BeZn4Se5 (I-4)

This crystal was derived from BeCd4Se5 (I-4; itself a constructed crystal) by replacing Cd by Zn.

Structure relaxed by r2SCAN in our DFT code. Also run on that structure: the hybrid HSE06 (VASP). Relaxed separately: PBEsol (our DFT code) and the machine-learned potential MACE-MPA-0.

Computing times, on virtual CPUs of a shared AMD EPYC server
Method | k-points | One run
r2SCAN (our DFT code) | 5×5×5 | 64 s on 1 CPU
PBEsol (our DFT code) | 5×5×5 | 44 s on 1 CPU
SCAN (VASP) | 5×5×5 | not given
MGGAC (VASP) | 5×5×5 | not given
HSE06 (VASP) | 3×3×3 | not given
DD-r2SCANH (our DFT code) | 3×3×3 | 55 s on 2 CPUs
MACE-MPA-0 | n/a | under 1 s on 1 CPU
One run is the wall time to compute the 10-atom cell from scratch, at fixed geometry with those k-points, plus any analysis of its bands, orbitals and charges, which differs between methods. One run of DD-r2SCANH (our DFT code) leaves out the run for its permittivity.

Property | Method and value
Band gap (eV) | r2SCAN gives 2.35, HSE06 gives 2.89, PBEsol gives 1.72
Formation energy (eV/atom) | r2SCAN gives −0.859, PBEsol gives −0.690, MACE-MPA-0 gives −0.735
Volume per atom (Å³) | r2SCAN gives 21.50, PBEsol gives 21.12, MACE-MPA-0 gives 22.37
Mean static permittivity | r2SCAN gives 9.2, PBEsol gives 9.8
Bulk modulus (GPa) | PBEsol gives 68, MACE-MPA-0 gives 62
Harmonic-mean electron mass (m_e) | r2SCAN gives 0.152, PBEsol gives 0.124

In r2SCAN the gap is direct; the valence edge is mainly Se p; the conduction edge is mainly Zn s and Se s.

At 0 K, r2SCAN finds no imaginary vibration at the zone centre.

The crystal is tetragonal (I-4). Its primitive cell in POSCAR format:
BeZn4Se5
1.0
-4.3933 4.3933 2.7844
4.3933 -4.3933 2.7844
4.3933 4.3933 -2.7844
Be Se Zn
1 5 4
Direct
0 0 0
0.75 0.25 0.5
0.3239 0.0424 0.9033
0.5794 0.6761 0.7185
0.1391 0.4206 0.0967
0.9576 0.8609 0.2815
0.6018 0.7958 0.3968
0.795 0.3982 0.1939
0.3989 0.205 0.6032
0.2042 0.6011 0.8061

Be has 4 Se at 2.25 Å; Zn has 4 Se at 2.44 to 2.45 Å.